Relaxed structures: Fm-3m NaF(100) on Fm-3m BaSe(100)

2 cells of NaF(100) on 1 of BaSe(100), with [010] along [011]; the film is strained by +2.8% and +2.8% in the plane and −0.8% along its normal. The learned potential PET-MAD placed the film on the substrate, for up to three pairs of terminations. DFT then relaxed up to 6 Å on each side of the interface, with the rest of the substrate held and the rest of the film rigid, and the same atoms of each slab alone.

The interface (6 Ba, 16 F, 16 Na and 6 Se atoms), relaxed in r2SCAN+rVV10:
44
Lattice="4.6734 0 0 0 4.6734 0 0 0 50.4" pbc="T T F"
Se 0.002 0.005 7.445
Ba 2.339 2.341 7.468
Ba 0.003 0.005 10.697
Se 2.338 2.343 10.703
Se 0 0 14.018
Ba 2.337 2.337 14.018
Ba 0 0 17.322
Se 2.337 2.337 17.322
Ba 2.331 2.333 20.635
Se 4.668 4.67 20.63
Ba 4.66 4.668 23.903
Se 2.33 2.332 23.952
F 4.615 4.662 26.736
Na 4.6 2.325 27.012
Na 2.277 4.66 27.014
F 2.264 2.324 27.25
F 4.604 2.326 29.327
F 2.27 4.662 29.327
Na 4.606 4.662 29.301
Na 2.266 2.327 29.395
F 2.273 2.328 31.632
Na 4.61 2.327 31.609
Na 2.273 4.664 31.61
F 4.611 4.665 31.595
Na 2.271 2.328 33.881
F 4.608 2.328 33.881
F 2.271 4.664 33.881
Na 4.608 4.664 33.881
F 2.271 2.328 36.136
Na 4.608 2.328 36.136
Na 2.271 4.664 36.136
F 4.608 4.664 36.136
Na 2.271 2.328 38.391
F 4.608 2.328 38.391
F 2.271 4.664 38.391
Na 4.608 4.664 38.391
F 2.276 2.331 40.66
Na 4.614 2.332 40.664
Na 2.277 4.668 40.664
F 4.613 4.668 40.66
Na 2.271 2.327 42.919
F 4.608 2.327 42.95
F 2.272 4.664 42.95
Na 4.607 4.663 42.919

The strained slab of Fm-3m NaF(100) alone (16 F and 16 Na atoms), relaxed in r2SCAN+rVV10:
32
Lattice="4.6734 0 0 0 4.6734 0 0 0 30.24" pbc="T T F"
F 2.265 2.325 7.17
Na 4.602 2.325 7.203
Na 2.265 4.662 7.203
F 4.602 4.661 7.173
Na 2.264 2.325 9.46
F 4.603 2.325 9.463
F 2.266 4.662 9.463
Na 4.601 4.661 9.458
F 2.27 2.326 11.731
Na 4.607 2.325 11.731
Na 2.27 4.662 11.732
F 4.606 4.662 11.731
Na 2.268 2.327 14.001
F 4.605 2.327 14.001
F 2.268 4.664 14.001
Na 4.605 4.664 14.001
F 2.268 2.327 16.256
Na 4.605 2.327 16.256
Na 2.268 4.664 16.256
F 4.605 4.664 16.256
Na 2.268 2.327 18.511
F 4.605 2.327 18.511
F 2.268 4.664 18.511
Na 4.605 4.664 18.511
F 2.274 2.33 20.78
Na 4.612 2.331 20.784
Na 2.275 4.668 20.784
F 4.611 4.667 20.78
Na 2.268 2.326 23.04
Na 4.605 4.663 23.04
F 4.606 2.327 23.07
F 2.269 4.663 23.07
